Relaxed structures: In0.5Ga0.5As/AlP on Al0.5Ga0.5As(110)

Each layer is strained to the substrate's lattice, and an alloy is one quasirandom cell.

Bulk In0.5Ga0.5As, strained in its (110) plane (16 As, 8 Ga and 8 In atoms), relaxed in r2SCAN+rVV10:
32
Lattice="8.0016 0 0 0 11.316 0 0 0 8.5154" pbc="T T T"
As 5.998 4.088 0.952
In 4.04 5.748 1.029
In 7.957 5.743 1.024
As 2.1 9.875 0.954
Ga 4.042 11.276 1.027
In 7.964 11.313 1.028
As 1.998 4.209 1.071
As 5.904 9.763 1.069
As 4.004 1.153 3.188
In 2.044 2.809 3.235
In 5.961 2.815 3.23
As 7.901 7.157 3.188
In 2.038 8.586 3.227
Ga 5.961 8.554 3.23
As 0.001 1.268 3.307
As 4.101 7.039 3.302
As 2.102 4.335 5.322
As 5.998 9.869 5.325
As 5.9 4.212 5.438
Ga 4.043 5.734 5.358
In 7.963 5.755 5.358
As 1.999 9.982 5.435
Ga 4.036 11.287 5.35
Ga 7.961 11.291 5.356
As 7.902 1.387 7.332
As 4.004 7.152 7.341
As 4.099 1.269 7.447
In 2.039 2.817 7.414
Ga 5.958 2.791 7.415
Ga 2.041 8.574 7.418
Ga 5.967 8.567 7.424
As 0.004 7.272 7.452

Bulk AlP, strained in its (110) plane (AlP), relaxed in r2SCAN+rVV10:
{"group": "Imm2", "cell": {"a": 3.792, "b": 4.001, "c": 5.658}, "sites": [["Al", "2b", 0, 0.5, 0.2532], ["P", "2a", 0, 0, 0.4968]]}

A superlattice of the two layers (32 Al, 32 As, 16 Ga, 16 In and 32 P atoms), relaxed in r2SCAN:
128
Lattice="8.0016 0 0 0 11.316 0 0 0 32.1989" pbc="T T T"
As 1.999 4.125 0.999
As 6.001 4.085 1.013
In 4.018 5.725 1.047
In 7.982 5.724 1.006
As 2.089 9.844 0.973
Ga 4.015 11.303 1.021
In 7.979 0.019 1.055
As 5.905 9.775 1.089
As 4.001 1.138 3.209
In 2.047 2.808 3.231
As 7.905 7.143 3.177
Ga 5.963 8.556 3.243
As 0.002 1.266 3.347
In 5.956 2.808 3.281
As 4.097 7.031 3.319
In 2.036 8.585 3.261
As 2.105 4.328 5.326
Ga 4.041 5.738 5.388
In 7.964 5.747 5.36
As 5.999 9.852 5.352
Ga 4.035 11.273 5.372
Ga 7.96 11.283 5.395
As 5.897 4.211 5.479
As 1.996 9.97 5.472
As 7.901 1.38 7.373
In 2.039 2.814 7.428
As 4.003 7.142 7.383
As 4.099 1.262 7.467
Ga 5.958 2.787 7.454
As 0.005 7.25 7.471
Ga 2.038 8.564 7.456
Ga 5.972 8.552 7.453
As 5.997 4.077 9.512
As 2.097 9.862 9.51
As 1.998 4.192 9.612
In 4.038 5.736 9.592
In 7.959 5.732 9.571
As 5.908 9.756 9.611
Ga 4.041 11.263 9.559
In 7.968 11.309 9.589
As 4.005 1.134 11.72
As 7.902 7.151 11.736
In 2.049 2.797 11.785
In 5.961 2.801 11.79
In 2.039 8.578 11.79
Ga 5.964 8.552 11.776
As 0.003 1.255 11.878
As 4.105 7.033 11.868
As 2.104 4.337 13.861
Ga 4.048 5.748 13.943
In 7.966 5.761 13.912
As 6.002 9.843 13.884
Ga 4.036 11.277 13.882
Ga 7.962 11.287 13.937
As 5.908 4.208 13.99
As 1.997 9.951 14.017
As 4.094 1.315 15.936
As 7.904 1.352 15.953
Ga 5.981 2.844 16.013
In 2.015 2.857 15.981
As 4.003 7.107 15.983
Ga 2.019 8.559 16.031
Ga 5.99 8.551 15.996
As 0.004 7.174 16.084
P 5.999 4.268 17.933
P 1.999 4.346 18.039
Al 4.013 5.646 17.97
Al 7.987 5.648 18
P 2.005 9.94 17.963
P 5.996 9.913 17.956
Al 4.014 11.263 17.968
Al 7.987 11.266 17.961
P 0 1.443 19.826
P 4 1.448 19.828
Al 6.001 2.816 19.827
P 4.006 7.106 19.849
Al 1.999 8.47 19.84
Al 6.001 8.469 19.849
Al 1.999 2.822 19.857
P 7.994 7.105 19.876
P 6.001 4.267 21.729
Al 4 5.646 21.739
P 2 9.933 21.729
P 6 9.939 21.734
Al 0 11.313 21.729
Al 3.999 11.314 21.733
P 2 4.267 21.757
Al -0.001 5.645 21.756
P 0 1.442 23.628
P 4 1.44 23.639
Al 2.001 2.819 23.647
Al 6 2.819 23.63
P 4.001 7.104 23.628
P 8 7.105 23.639
Al 2.001 8.483 23.628
Al 6 8.485 23.633
P 2.001 4.274 25.537
P 6 4.272 25.525
Al 4.001 5.653 25.523
Al 8.001 5.651 25.528
P 2 9.931 25.525
P 6.001 9.929 25.537
Al 4.001 11.31 25.542
Al 8.001 11.309 25.525
P -0.001 1.447 27.416
P 4.001 1.447 27.445
Al 2 2.823 27.431
Al 6.001 2.824 27.426
P 0 7.093 27.423
P 4.001 7.099 27.418
Al 2 8.475 27.417
Al 6.002 8.476 27.436
P 2.007 4.265 29.333
P 5.996 4.268 29.33
Al 0.001 5.638 29.317
Al 4.001 5.635 29.305
P 2.001 9.946 29.297
P 6.001 9.945 29.328
Al 0 11.304 29.305
Al 4.001 11.299 29.34
P 4.002 7.144 31.134
P 8 7.175 31.128
P 8 1.469 31.154
Al 2.016 2.761 31.19
Al 5.988 2.757 31.18
Al 2.014 8.47 31.156
Al 5.988 8.471 31.197
P 4.007 1.393 31.265
